Relaxed structures: P21/m Zn3Mo2O9(001) on I4/mmm Dy2O2Te(102)

2 cells of Zn3Mo2O9(001) on 2 of Dy2O2Te(102), with [100] along [010]; the film is strained by +3.1% and +1.0% in the plane and −1.8% along its normal. The learned potential PET-MAD placed the film on the substrate, for up to three pairs of terminations. DFT then relaxed up to 6 Å on each side of the interface, with the rest of the substrate held and the rest of the film rigid, and the same atoms of each slab alone.

The interface (56 Dy, 24 Mo, 164 O, 28 Te and 36 Zn atoms), relaxed in r2SCAN+rVV10:
308
Lattice="7.797 0 0 0 14.6213 0 0 0 57.6" pbc="T T F"
Dy 0 8.562 6.771
Dy 3.898 8.562 6.771
O 1.948 9.496 7.014
O 5.846 9.496 7.014
Te 1.944 6.035 7.123
Te 5.843 6.035 7.123
O 1.95 2.399 7.21
O 5.849 2.399 7.21
Dy 0 3.316 7.755
Dy 3.899 3.316 7.755
Dy 1.95 0.509 8.399
Dy 5.848 0.509 8.399
Te 3.891 12.494 8.777
Te 7.79 12.494 8.777
O 0 1.449 8.885
O 3.898 1.449 8.885
O 0 8.789 8.856
O 3.898 8.789 8.856
Dy 1.948 9.761 9.294
Dy 5.847 9.761 9.294
Dy -0.001 6.817 9.931
Dy 3.898 6.817 9.931
Te 1.949 4.119 10.461
Te 5.847 4.119 10.461
O 1.949 7.792 10.469
O 5.848 7.792 10.469
O 1.949 0.5 10.563
O 5.848 0.5 10.563
Dy 3.897 1.395 11.144
Dy 7.796 1.395 11.144
Dy 1.949 13.104 11.545
Dy 5.847 13.104 11.545
O 0 6.739 12.136
O 3.899 6.739 12.136
Te 0 10.395 12.136
Te 3.899 10.395 12.136
O 0 14.05 12.136
O 3.899 14.05 12.136
Dy 1.949 7.657 12.715
Dy 5.848 7.657 12.715
Dy 0 4.782 13.206
Dy 3.899 4.782 13.206
Te 1.949 2.045 13.785
Te 5.848 2.045 13.785
O 1.949 5.7 13.785
O 5.848 5.7 13.785
O 1.949 13.011 13.785
O 5.848 13.011 13.785
Dy 0 13.929 14.364
Dy 3.899 13.929 14.364
Dy 1.949 11.053 14.855
Dy 5.848 11.053 14.855
O 0 4.66 15.434
O 3.899 4.66 15.434
Te 0 8.316 15.434
Te 3.899 8.316 15.434
O 0 11.971 15.434
O 3.899 11.971 15.434
Dy 1.949 5.579 16.013
Dy 5.848 5.579 16.013
Dy 0 2.703 16.504
Dy 3.899 2.703 16.504
O 1.949 3.621 17.083
O 5.848 3.621 17.083
O 1.949 10.932 17.083
O 5.848 10.932 17.083
Te 1.949 14.587 17.083
Te 5.848 14.587 17.083
Dy 0 11.85 17.662
Dy 3.899 11.85 17.662
Dy 1.949 8.974 18.153
Dy 5.848 8.974 18.153
O 0 2.582 18.732
O 3.899 2.582 18.732
Te 0 6.237 18.732
Te 3.899 6.237 18.732
O 0 9.892 18.732
O 3.899 9.892 18.732
Dy 1.949 3.5 19.311
Dy 5.848 3.5 19.311
Dy 0 0.624 19.802
Dy 3.899 0.624 19.802
O 1.949 1.542 20.381
O 5.848 1.542 20.381
O 1.949 8.853 20.381
O 5.848 8.853 20.381
Te 1.949 12.508 20.381
Te 5.848 12.508 20.381
Dy 0 9.771 20.96
Dy 3.899 9.771 20.96
Dy 1.949 6.895 21.451
Dy 5.848 6.895 21.451
O 0 0.502 22.03
O 3.899 0.502 22.03
Te 0 4.158 22.03
Te 3.899 4.158 22.03
O 0 7.813 22.03
O 3.899 7.813 22.03
Dy 1.949 1.421 22.609
Dy 5.848 1.421 22.609
Dy 0 13.166 23.1
Dy 3.899 13.166 23.1
O 1.949 6.774 23.679
O 5.848 6.774 23.679
Te 1.949 10.429 23.679
Te 5.848 10.429 23.679
O 1.949 14.084 23.679
O 5.848 14.084 23.679
Dy 0.001 7.713 24.276
Dy 3.9 7.722 24.281
Dy 1.978 4.862 24.781
Dy 5.829 4.858 24.767
Te 3.824 2.178 25.257
O 0.003 5.729 25.334
O 3.883 12.983 25.303
Te 7.737 2.061 25.377
O 3.906 5.776 25.369
O 7.794 13.009 25.355
Dy 5.83 13.938 25.84
Dy 1.958 13.961 25.856
Dy 3.845 11.036 26.492
Dy 7.792 11.048 26.57
O 5.795 11.995 26.943
O 5.824 4.789 27.046
O 1.951 12.048 26.985
O 1.997 4.796 27.064
Te 1.935 8.35 27.069
Te 5.843 8.352 27.091
Dy 0.013 5.746 27.538
Dy 3.925 5.74 27.63
Dy 5.867 2.825 28.018
Dy 1.976 2.835 28.075
Te 3.997 0.184 28.269
O 0.016 3.723 28.477
Te 0.097 0.255 28.56
O 3.904 3.646 28.718
O 7.776 11.367 28.8
O 3.794 11.283 28.912
Dy 5.798 12.34 29.059
Dy 1.915 12.389 29.15
O 0.191 5.754 30.041
O 4.354 5.841 30.123
O 6.198 3.179 30.3
O 1.545 3.125 30.416
Zn 3.937 10.279 30.534
O 5.888 10.626 30.52
Zn 4.161 3.49 30.631
Mo 0.013 3.997 30.63
O 0.841 9.323 30.633
O 3.472 8.461 30.703
Zn 0.322 7.485 30.823
O 2.878 13.456 30.957
O 5.859 13.713 30.957
Zn 0.001 14.158 31.006
Mo 7.571 10.641 31.136
O 3.974 1.545 31.199
O 6.216 7.805 31.227
O 0.622 12.226 31.152
Mo 4.566 7.195 31.259
Mo 4.237 14.458 31.437
O 7.64 4.044 32.389
O 3.763 10.945 32.364
O 3.981 3.952 32.483
O 0.824 0.174 32.582
O 0.976 7.178 32.618
O 7.262 10.474 32.847
O 4.166 6.818 32.931
O 4.375 14.284 33.173
Mo 3.616 10.829 34.123
Mo 3.598 3.666 34.171
Mo 0.545 0.032 34.315
Mo 0.569 7.208 34.32
O 1.858 3.55 34.384
Zn 7.71 3.683 34.468
O 1.893 10.847 34.505
O 7.406 1.488 34.736
O 7.427 5.739 34.737
O 4.371 9.322 34.717
Zn 7.787 10.834 34.659
O 7.431 13.182 34.691
O 4.382 2.179 34.791
Zn 4.031 7.242 34.821
O 7.408 8.621 34.782
Zn 3.982 0.145 34.936
O 4.421 12.154 34.947
O 4.258 5.027 35.083
O 2.099 7.292 35.169
O 2.099 14.603 35.169
Zn 5.993 1.779 36.314
O 6.755 3.599 36.269
Zn 5.994 5.436 36.312
Zn 5.993 9.089 36.314
O 6.755 10.91 36.269
Zn 5.994 12.747 36.312
O 5.227 7.269 36.355
O 5.227 14.579 36.355
O 2.088 3.58 37.458
O 2.088 10.891 37.458
O 7.648 1.385 37.728
O 7.622 5.812 37.742
O 7.648 8.695 37.728
O 7.622 13.123 37.742
Zn 0.163 3.604 37.782
Zn 0.163 10.915 37.782
O 4.548 2.177 37.898
O 4.543 5.074 37.899
O 4.548 9.488 37.898
O 4.543 12.384 37.899
Zn 4.239 7.25 38.017
Zn 4.239 14.561 38.017
O 2.312 7.279 38.198
O 2.312 14.59 38.198
Mo 3.613 3.615 38.342
Mo 3.613 10.926 38.342
Mo 0.573 7.258 38.473
Mo 0.573 14.569 38.473
O 0.001 3.609 39.691
O 0.001 10.919 39.691
O 4.871 7.259 39.842
O 4.871 14.57 39.842
O 3.25 3.604 40.066
O 3.25 10.915 40.066
O 0.317 7.261 40.214
O 0.317 14.572 40.214
Mo 7.547 3.61 41.433
Mo 7.547 10.921 41.433
Mo 4.507 7.25 41.565
Mo 4.507 14.56 41.565
O 5.808 3.582 41.71
O 5.808 10.892 41.71
Zn 3.881 3.619 41.892
Zn 3.881 10.929 41.892
O 3.574 1.375 42.01
O 3.574 5.791 42.007
O 3.574 8.685 42.01
O 3.574 13.101 42.007
Zn 0.16 7.255 42.123
Zn 0.16 14.565 42.123
O 0.473 2.175 42.178
O 0.495 5.059 42.161
O 0.473 9.486 42.178
O 0.495 12.37 42.161
O 6.032 7.292 42.451
O 6.032 14.603 42.451
Zn 2.128 1.779 43.596
O 2.89 3.599 43.55
Zn 2.129 5.436 43.594
O 1.362 7.269 43.637
Zn 2.128 9.089 43.596
O 2.89 10.91 43.55
Zn 2.129 12.747 43.594
O 1.362 14.579 43.637
O 6.02 3.58 44.739
O 6.02 10.891 44.739
O 3.783 1.385 45.01
O 3.757 5.812 45.024
O 3.783 8.695 45.01
O 3.757 13.123 45.024
Zn 4.095 3.604 45.063
Zn 4.095 10.915 45.063
O 0.683 2.177 45.18
O 0.678 5.074 45.181
O 0.683 9.488 45.18
O 0.678 12.384 45.181
Zn 0.374 7.25 45.299
Zn 0.374 14.561 45.299
O 6.244 7.279 45.479
O 6.244 14.59 45.479
Mo 7.545 3.615 45.624
Mo 7.545 10.926 45.624
Mo 4.505 7.258 45.755
Mo 4.505 14.569 45.755
O 3.844 3.599 46.97
O 3.844 10.91 46.97
O 1.099 7.275 47.094
O 1.099 14.586 47.094
O 7.178 3.617 47.338
O 7.178 10.928 47.338
O 4.249 7.271 47.486
O 4.249 14.582 47.486
Mo 3.613 3.612 48.709
Mo 3.613 10.923 48.709
Mo 0.722 7.27 48.81
Mo 0.722 14.581 48.81
O 1.896 3.618 49.052
O 1.896 10.929 49.052
O 7.606 1.427 49.237
Zn 7.783 3.612 49.199
O 7.606 5.802 49.231
O 7.606 8.737 49.237
Zn 7.783 10.923 49.199
O 7.606 13.113 49.231
O 4.317 2.151 49.436
O 4.324 5.077 49.421
Zn 4.115 7.271 49.431
O 4.317 9.462 49.436
O 4.324 12.388 49.421
Zn 4.115 14.581 49.431
O 2.212 7.27 49.732
O 2.212 14.581 49.732
Zn 6.032 1.784 50.576
Zn 6.035 5.444 50.575
Zn 6.032 9.095 50.576
Zn 6.035 12.755 50.575
O 6.584 3.614 50.681
O 5.496 7.268 50.743
O 6.584 10.924 50.681
O 5.496 14.578 50.743

The strained slab of P21/m Zn3Mo2O9(001) alone (24 Mo, 108 O and 36 Zn atoms), relaxed in r2SCAN+rVV10:
168
Lattice="7.797 0 0 0 14.6213 0 0 0 34.56" pbc="T T F"
O 5.755 3.457 6.972
O 5.889 11.06 6.989
O 0.587 4.566 7.237
O 0.474 12.663 7.249
O 3.519 1.087 7.333
O 0.303 1.732 7.27
O 3.565 6.19 7.326
O 3.633 9.033 7.342
O 0.603 9.726 7.356
O 3.51 12.755 7.367
O 6.117 7.453 7.511
Zn 4.012 10.878 7.542
Zn 4.145 2.85 7.641
O 5.946 14.246 7.73
Zn 0.103 14.518 7.662
Mo 7.375 3.303 7.758
Mo 7.449 11.183 7.779
Zn 0.043 7.994 7.881
Mo 4.376 7.526 7.989
Mo 4.224 14.227 8.049
O 3.623 3.587 9.275
O 0.918 7.282 9.382
O 7.149 3.394 9.527
O 4.087 10.948 9.484
O 7.184 11.143 9.518
O 0.869 14.51 9.457
O 4.271 7.463 9.766
O 4.049 14.316 9.794
Mo 3.5 3.597 11.037
Mo 0.546 7.264 11.119
Mo 3.559 10.91 11.145
O 1.796 10.884 11.2
Mo 0.52 14.552 11.171
O 1.787 3.607 11.409
Zn 7.632 3.584 11.372
Zn 7.674 10.952 11.408
O 7.404 5.814 11.533
O 7.384 8.705 11.514
O 7.359 1.369 11.574
Zn 4.013 7.266 11.646
O 7.383 13.101 11.617
O 4.282 2.144 11.696
O 4.296 5.044 11.7
Zn 3.98 14.54 11.707
O 4.257 9.463 11.894
O 4.228 12.358 11.927
O 2.068 7.278 12.008
O 2.068 14.588 12.008
O 6.723 3.585 13.107
O 6.723 10.896 13.107
Zn 5.961 1.764 13.153
Zn 5.963 5.422 13.151
O 5.196 7.254 13.194
Zn 5.961 9.075 13.153
Zn 5.963 12.732 13.151
O 5.196 14.565 13.194
O 2.057 3.566 14.296
O 2.057 10.877 14.296
O 7.617 1.37 14.567
Zn 0.132 3.59 14.62
O 7.591 5.798 14.581
O 7.617 8.681 14.567
Zn 0.132 10.9 14.62
O 7.591 13.108 14.581
O 4.517 2.163 14.737
O 4.512 5.059 14.738
O 4.517 9.474 14.737
O 4.512 12.37 14.738
Zn 4.207 7.236 14.855
Zn 4.207 14.547 14.855
O 2.281 7.264 15.036
O 2.281 14.575 15.036
Mo 3.582 3.601 15.181
Mo 3.582 10.911 15.181
Mo 0.541 7.243 15.311
Mo 0.541 14.554 15.311
O 7.767 3.594 16.53
O 7.767 10.905 16.53
O 4.839 7.245 16.68
O 4.839 14.556 16.68
O 3.219 3.59 16.904
O 3.219 10.901 16.904
O 0.285 7.246 17.052
O 0.285 14.557 17.052
Mo 7.516 3.596 18.271
Mo 7.516 10.906 18.271
Mo 4.476 7.235 18.403
Mo 4.476 14.546 18.403
O 5.777 3.567 18.549
O 5.777 10.878 18.549
Zn 3.85 3.604 18.73
Zn 3.85 10.915 18.73
O 3.542 1.36 18.849
O 3.543 5.776 18.846
O 3.542 8.671 18.849
O 3.543 13.087 18.846
O 0.442 2.161 19.016
O 0.464 5.045 19
Zn 0.129 7.24 18.962
O 0.442 9.472 19.016
O 0.464 12.356 19
Zn 0.129 14.551 18.962
O 6 7.278 19.29
O 6 14.588 19.29
Zn 2.096 1.764 20.434
O 2.858 3.585 20.389
Zn 2.098 5.422 20.432
Zn 2.096 9.075 20.434
O 2.858 10.896 20.389
Zn 2.098 12.732 20.432
O 1.331 7.254 20.476
O 1.331 14.565 20.476
O 5.989 3.566 21.578
O 5.989 10.877 21.578
O 3.752 1.37 21.848
O 3.752 8.681 21.848
Zn 4.064 3.59 21.902
O 3.726 5.798 21.863
Zn 4.064 10.9 21.902
O 3.726 13.108 21.863
O 0.652 2.163 22.019
O 0.647 5.059 22.02
O 0.652 9.474 22.019
O 0.647 12.37 22.02
Zn 0.343 7.236 22.137
Zn 0.343 14.547 22.137
O 6.213 7.264 22.318
O 6.213 14.575 22.318
Mo 7.514 3.601 22.463
Mo 7.514 10.911 22.463
Mo 4.473 7.243 22.593
Mo 4.473 14.554 22.593
O 3.813 3.585 23.809
O 3.813 10.896 23.809
O 1.068 7.261 23.933
O 1.068 14.571 23.933
O 7.147 3.603 24.177
O 7.147 10.913 24.177
O 4.218 7.257 24.325
O 4.218 14.567 24.325
Mo 3.581 3.598 25.547
Mo 3.581 10.909 25.547
Mo 0.691 7.256 25.648
Mo 0.691 14.567 25.648
O 1.865 3.604 25.89
O 1.865 10.915 25.89
Zn 7.752 3.598 26.037
Zn 7.752 10.909 26.037
O 7.574 1.412 26.076
O 7.575 5.788 26.07
O 7.574 8.723 26.076
O 7.575 13.098 26.07
O 4.286 2.137 26.275
O 4.292 5.062 26.26
Zn 4.083 7.256 26.269
O 4.286 9.448 26.275
O 4.292 12.373 26.26
Zn 4.083 14.567 26.269
O 2.181 7.256 26.57
O 2.181 14.567 26.57
Zn 6.001 1.77 27.415
Zn 6.004 5.43 27.413
Zn 6.001 9.081 27.415
Zn 6.004 12.741 27.413
O 6.553 3.599 27.52
O 6.553 10.91 27.52
O 5.465 7.253 27.582
O 5.465 14.564 27.582

The interface (56 Dy, 24 Mo, 164 O, 28 Te and 36 Zn atoms), relaxed in r2SCAN+rVV10:
308
Lattice="7.797 0 0 0 14.6213 0 0 0 57.6" pbc="T T F"
Dy 0 8.562 6.882
Dy 3.898 8.562 6.882
O 1.948 9.496 7.126
O 5.846 9.496 7.126
Te 1.944 6.035 7.235
Te 5.843 6.035 7.235
O 1.95 2.399 7.321
O 5.849 2.399 7.321
Dy 0 3.316 7.866
Dy 3.899 3.316 7.866
Dy 1.95 0.509 8.51
Dy 5.848 0.509 8.51
Te 3.891 12.494 8.889
Te 7.79 12.494 8.889
O 0 1.449 8.996
O 3.898 1.449 8.996
O 0 8.789 8.968
O 3.898 8.789 8.968
Dy 1.948 9.761 9.406
Dy 5.847 9.761 9.406
Dy -0.001 6.817 10.043
Dy 3.898 6.817 10.043
Te 1.949 4.119 10.573
Te 5.847 4.119 10.573
O 1.949 7.792 10.581
O 5.848 7.792 10.581
O 1.949 0.5 10.675
O 5.848 0.5 10.675
Dy 3.897 1.395 11.256
Dy 7.796 1.395 11.256
Dy 1.949 13.104 11.657
Dy 5.847 13.104 11.657
O 0 6.739 12.248
O 3.899 6.739 12.248
Te 0 10.395 12.248
Te 3.899 10.395 12.248
O 0 14.05 12.248
O 3.899 14.05 12.248
Dy 1.949 7.657 12.827
Dy 5.848 7.657 12.827
Dy 0 4.782 13.318
Dy 3.899 4.782 13.318
Te 1.949 2.045 13.897
Te 5.848 2.045 13.897
O 1.949 5.7 13.897
O 5.848 5.7 13.897
O 1.949 13.011 13.897
O 5.848 13.011 13.897
Dy 0 13.929 14.476
Dy 3.899 13.929 14.476
Dy 1.949 11.053 14.967
Dy 5.848 11.053 14.967
O 0 4.66 15.546
O 3.899 4.66 15.546
Te 0 8.316 15.546
Te 3.899 8.316 15.546
O 0 11.971 15.546
O 3.899 11.971 15.546
Dy 1.949 5.579 16.124
Dy 5.848 5.579 16.124
Dy 0 2.703 16.616
Dy 3.899 2.703 16.616
O 1.949 3.621 17.195
O 5.848 3.621 17.195
O 1.949 10.932 17.195
O 5.848 10.932 17.195
Te 1.949 14.587 17.195
Te 5.848 14.587 17.195
Dy 0 11.85 17.773
Dy 3.899 11.85 17.773
Dy 1.949 8.974 18.265
Dy 5.848 8.974 18.265
O 0 2.582 18.844
O 3.899 2.582 18.844
Te 0 6.237 18.844
Te 3.899 6.237 18.844
O 0 9.892 18.844
O 3.899 9.892 18.844
Dy 1.949 3.5 19.422
Dy 5.848 3.5 19.422
Dy 0 0.624 19.914
Dy 3.899 0.624 19.914
O 1.949 1.542 20.493
O 5.848 1.542 20.493
O 1.949 8.853 20.493
O 5.848 8.853 20.493
Te 1.949 12.508 20.493
Te 5.848 12.508 20.493
Dy 0 9.771 21.071
Dy 3.899 9.771 21.071
Dy 1.949 6.895 21.563
Dy 5.848 6.895 21.563
O 0 0.502 22.142
O 3.899 0.502 22.142
Te 0 4.158 22.142
Te 3.899 4.158 22.142
O 0 7.813 22.142
O 3.899 7.813 22.142
Dy 1.949 1.421 22.72
Dy 5.848 1.421 22.72
Dy 0 13.166 23.212
Dy 3.899 13.166 23.212
O 1.949 6.774 23.791
O 5.848 6.774 23.791
Te 1.949 10.429 23.791
Te 5.848 10.429 23.791
O 1.949 14.084 23.791
O 5.848 14.084 23.791
Dy 3.924 7.704 24.357
Dy 7.785 7.711 24.375
Dy 1.948 4.829 24.852
Dy 5.902 4.834 24.895
Te 0.152 2.118 25.446
O 3.918 5.732 25.422
O 0.029 5.77 25.444
O 3.884 13.033 25.42
O 7.762 13.042 25.432
Te 4.066 2.152 25.462
Dy 1.928 13.931 25.994
Dy 5.822 13.991 25.987
Dy 3.901 11.065 26.574
Dy 7.691 11.063 26.558
O 1.893 11.957 26.987
O 1.967 4.796 27.107
Te 5.824 8.331 27.107
O 5.798 12.069 27.07
O 5.913 4.79 27.168
Te 1.956 8.374 27.319
Dy 3.928 5.716 27.584
Dy 0.057 5.763 27.714
Dy 2.06 2.795 28.083
Dy 5.846 2.936 28.361
Te 3.875 0.034 28.554
Te 7.555 0.2 28.673
O 3.914 3.83 28.725
O 0.075 3.802 28.845
O 3.907 11.11 28.784
O 7.648 11.099 28.766
Dy 1.862 11.801 29.157
Dy 5.779 12.003 29.276
Zn 1.311 8.287 29.912
O 0.684 6.376 29.998
Zn 2.007 0.426 30.294
O 2.022 2.438 30.311
Zn 1.201 4.351 30.386
O 1.868 10.073 30.666
O 5.459 2.737 30.931
O 1.366 13.144 30.87
O 3.397 7.682 31.175
O 5.393 10.373 31.156
Zn 3.604 9.667 31.269
Zn 3.536 2.765 31.366
O 2.94 4.85 31.419
O 5.809 13.296 31.45
Zn 7.603 14.027 31.497
Zn 7.476 6.362 31.635
O 7.436 8.412 31.648
O 5.571 5.921 31.767
O 3.429 0.386 31.924
O 7.706 1.297 32.031
O 0.019 4.155 31.966
Zn 1.619 11.57 32.006
Mo 3.865 6.218 32.073
Mo 6.761 2.751 32.189
Mo 6.633 9.814 32.348
O 3.39 12.172 32.392
Mo 4.352 13.625 32.483
O 7.76 11.095 32.727
O 3.315 2.727 33.323
O 3.198 9.801 33.306
O 0.358 6.377 33.469
O 0.346 13.621 33.473
O 6.138 2.753 33.828
O 3.619 6.386 33.801
O 5.945 9.492 33.922
O 4.688 13.814 34.192
Mo 3.033 2.644 35.051
Mo 3.033 9.954 35.051
Mo 7.79 6.283 35.183
Mo 7.79 13.594 35.183
O 1.294 2.615 35.328
O 1.294 9.926 35.328
Zn 7.164 2.652 35.509
Zn 7.164 9.963 35.509
O 6.856 0.408 35.628
O 6.857 4.824 35.625
O 6.856 7.719 35.628
O 6.857 12.135 35.625
Zn 3.443 6.288 35.741
Zn 3.443 13.599 35.741
O 3.756 1.209 35.795
O 3.778 4.093 35.779
O 3.756 8.52 35.795
O 3.778 11.404 35.779
O 1.517 6.326 36.069
O 1.517 13.636 36.069
Zn 5.41 0.812 37.214
O 6.172 2.633 37.169
Zn 5.412 4.47 37.212
Zn 5.41 8.123 37.214
O 6.172 9.944 37.169
Zn 5.412 11.78 37.212
O 4.645 6.302 37.255
O 4.645 13.613 37.255
O 1.506 2.614 38.357
O 1.506 9.925 38.357
O 7.066 0.418 38.628
O 7.04 4.846 38.642
O 7.066 7.729 38.628
O 7.04 12.156 38.642
Zn 7.378 2.638 38.681
Zn 7.378 9.948 38.681
O 3.966 1.211 38.798
O 3.961 4.107 38.799
O 3.966 8.522 38.798
O 3.961 11.418 38.799
Zn 3.657 6.284 38.917
Zn 3.657 13.595 38.917
O 1.73 6.313 39.097
O 1.73 13.623 39.097
Mo 3.031 2.649 39.242
Mo 3.031 9.96 39.242
Mo 7.787 6.292 39.373
Mo 7.787 13.602 39.373
O 7.216 2.642 40.591
O 7.216 9.953 40.591
O 4.288 6.293 40.741
O 4.288 13.604 40.741
O 2.668 2.638 40.965
O 2.668 9.949 40.965
O 7.532 6.294 41.113
O 7.532 13.605 41.113
Mo 6.965 2.644 42.332
Mo 6.965 9.954 42.332
Mo 3.925 6.283 42.464
Mo 3.925 13.594 42.464
O 5.226 2.615 42.61
O 5.226 9.926 42.61
Zn 3.299 2.652 42.791
Zn 3.299 9.963 42.791
O 2.992 0.408 42.91
O 2.992 4.824 42.907
O 2.992 7.719 42.91
O 2.992 12.135 42.907
Zn 7.375 6.288 43.023
Zn 7.375 13.599 43.023
O 7.688 1.209 43.077
O 7.71 4.093 43.061
O 7.688 8.52 43.077
O 7.71 11.404 43.061
O 5.449 6.326 43.351
O 5.449 13.636 43.351
Zn 1.545 0.812 44.496
O 2.307 2.633 44.45
Zn 1.547 4.47 44.494
O 0.78 6.302 44.537
Zn 1.545 8.123 44.496
O 2.307 9.944 44.45
Zn 1.547 11.78 44.494
O 0.78 13.613 44.537
O 5.438 2.614 45.639
O 5.438 9.925 45.639
O 3.241 0.426 45.845
O 3.241 7.737 45.845
O 3.228 4.837 45.877
O 3.228 12.147 45.877
Zn 3.497 2.619 45.992
Zn 3.497 9.93 45.992
O 0.124 1.189 46.097
O 0.11 4.077 46.084
O 0.124 8.5 46.097
O 0.11 11.387 46.084
O 5.736 6.275 46.236
O 5.736 13.586 46.236
Zn 7.669 6.315 46.252
Zn 7.669 13.626 46.252
Mo 6.968 2.632 46.505
Mo 4.007 6.291 46.536
Mo 6.968 9.943 46.505
Mo 4.007 13.602 46.536
O 3.237 2.601 47.898
O 3.237 9.912 47.898
O 0.433 6.294 48.088
O 0.433 13.605 48.088
O 6.578 2.639 48.227
O 6.578 9.949 48.227
O 3.822 6.33 48.278
O 3.822 13.64 48.278
Mo 3.152 2.568 49.668
Mo 3.152 9.879 49.668
Mo 0.128 6.349 49.834
Mo 0.128 13.66 49.834
Zn 7.42 2.96 49.885
Zn 7.42 10.27 49.885
O 1.437 2.571 50.148
Zn 3.424 5.923 50.064
O 1.437 9.882 50.148
Zn 3.424 13.233 50.064
O 7.075 0.502 50.234
O 7.075 7.812 50.234
O 3.88 1.119 50.273
O 3.895 4.074 50.329
O 7.071 4.83 50.298
O 3.88 8.429 50.273
O 3.895 11.385 50.329
O 7.071 12.14 50.298
O 1.704 6.368 50.668
O 1.704 13.678 50.668

The strained slab of P21/m Zn3Mo2O9(001) alone (24 Mo, 108 O and 36 Zn atoms), relaxed in r2SCAN+rVV10:
168
Lattice="7.797 0 0 0 14.6213 0 0 0 34.56" pbc="T T F"
O 2.054 2.594 6.952
O 0.947 6.247 7.016
O 2.054 9.905 6.952
O 0.947 13.558 7.016
Zn 1.513 0.765 7.141
Zn 1.513 4.421 7.144
Zn 1.513 8.076 7.142
Zn 1.513 11.731 7.144
O 5.328 2.596 7.98
O 5.328 9.907 7.98
O 3.219 0.397 8.289
Zn 3.421 2.594 8.286
O 3.213 4.792 8.304
O 3.22 7.708 8.288
Zn 3.421 9.905 8.286
O 3.213 12.103 8.305
O 7.745 1.133 8.481
O 7.748 4.048 8.491
Zn 7.568 6.249 8.519
O 7.745 8.444 8.48
O 7.748 11.359 8.492
Zn 7.568 13.56 8.519
O 5.656 6.246 8.679
O 5.656 13.557 8.676
Mo 6.817 2.59 8.908
Mo 6.817 9.901 8.908
Mo 3.937 6.252 9.015
Mo 3.937 13.563 9.015
O 3.308 2.591 10.231
O 3.308 9.902 10.231
O 0.369 6.244 10.381
O 0.369 13.555 10.381
O 6.442 2.58 10.623
O 6.442 9.891 10.623
O 3.689 6.266 10.75
O 3.693 13.577 10.75
Mo 3.042 2.603 11.965
Mo 3.042 9.914 11.965
Mo 0.002 6.242 12.097
Mo 0.002 13.553 12.097
O 1.303 2.575 12.242
O 1.303 9.885 12.242
Zn 7.173 2.612 12.424
Zn 7.173 9.922 12.424
O 6.865 0.368 12.543
O 6.866 4.784 12.539
O 6.865 7.678 12.543
O 6.866 12.094 12.539
O 3.765 1.168 12.71
O 3.787 4.052 12.693
Zn 3.451 6.248 12.655
O 3.765 8.479 12.71
O 3.787 11.363 12.693
Zn 3.451 13.559 12.655
O 1.526 6.285 12.983
O 1.526 13.596 12.983
Zn 5.419 0.772 14.128
O 6.181 2.592 14.083
Zn 5.42 4.429 14.126
Zn 5.419 8.082 14.128
O 6.181 9.903 14.083
Zn 5.42 11.74 14.126
O 4.653 6.262 14.169
O 4.653 13.572 14.169
O 1.514 2.574 15.271
O 1.514 9.884 15.271
O 7.075 0.378 15.542
O 7.075 7.688 15.542
Zn 7.387 2.597 15.595
O 7.048 4.805 15.556
Zn 7.387 9.908 15.595
O 7.048 12.116 15.556
O 3.974 1.17 15.712
O 3.97 4.067 15.713
O 3.974 8.481 15.712
O 3.97 11.377 15.713
Zn 3.665 6.244 15.831
Zn 3.665 13.554 15.831
O 1.739 6.272 16.012
O 1.739 13.583 16.012
Mo 3.039 2.608 16.156
Mo 3.039 9.919 16.156
Mo -0.001 6.251 16.287
Mo -0.001 13.562 16.287
O 7.225 2.602 17.505
O 7.225 9.912 17.505
O 4.297 6.253 17.655
O 4.297 13.563 17.655
O 2.676 2.597 17.88
O 2.676 9.908 17.88
O 7.54 6.254 18.027
O 7.54 13.564 18.027
Mo 6.974 2.603 19.247
Mo 6.974 9.914 19.247
Mo 3.934 6.242 19.378
Mo 3.934 13.553 19.378
O 5.235 2.575 19.524
O 5.235 9.885 19.524
Zn 3.308 2.612 19.705
Zn 3.308 9.922 19.705
O 3 0.368 19.824
O 3.001 4.784 19.821
O 3 7.678 19.824
O 3.001 12.094 19.821
Zn 7.384 6.248 19.937
Zn 7.384 13.559 19.937
O 7.697 1.168 19.991
O 7.719 4.052 19.975
O 7.697 8.479 19.991
O 7.719 11.363 19.975
O 5.458 6.285 20.265
O 5.458 13.596 20.265
Zn 1.554 0.772 21.41
O 2.316 2.592 21.364
Zn 1.556 4.429 21.408
Zn 1.554 8.082 21.41
O 2.316 9.903 21.364
Zn 1.556 11.74 21.408
O 0.788 6.262 21.451
O 0.788 13.572 21.451
O 5.447 2.574 22.553
O 5.447 9.884 22.553
O 3.249 0.386 22.759
O 3.236 4.796 22.791
O 3.249 7.696 22.759
O 3.236 12.107 22.791
Zn 3.506 2.578 22.907
Zn 3.506 9.889 22.907
O 0.133 1.149 23.012
O 0.119 4.036 22.998
O 0.133 8.46 23.012
O 0.119 11.347 22.998
O 5.745 6.234 23.15
O 5.745 13.545 23.15
Zn 7.678 6.275 23.166
Zn 7.678 13.585 23.166
Mo 6.977 2.591 23.419
Mo 4.016 6.251 23.45
Mo 6.977 9.902 23.419
Mo 4.016 13.561 23.45
O 3.246 2.561 24.812
O 3.246 9.871 24.812
O 0.442 6.253 25.003
O 0.442 13.564 25.003
O 6.587 2.598 25.142
O 6.587 9.909 25.142
O 3.831 6.289 25.192
O 3.831 13.6 25.192
Mo 3.161 2.528 26.582
Mo 3.161 9.838 26.582
Mo 0.136 6.309 26.748
Mo 0.136 13.619 26.748
Zn 7.429 2.919 26.799
Zn 7.429 10.23 26.799
Zn 3.432 5.882 26.978
Zn 3.432 13.192 26.978
O 7.083 0.461 27.148
O 1.446 2.531 27.062
O 7.083 7.772 27.148
O 1.446 9.841 27.062
O 3.888 1.078 27.187
O 3.904 4.034 27.243
O 7.08 4.789 27.212
O 3.888 8.389 27.187
O 3.904 11.344 27.243
O 7.08 12.1 27.212
O 1.712 6.327 27.582
O 1.712 13.638 27.582
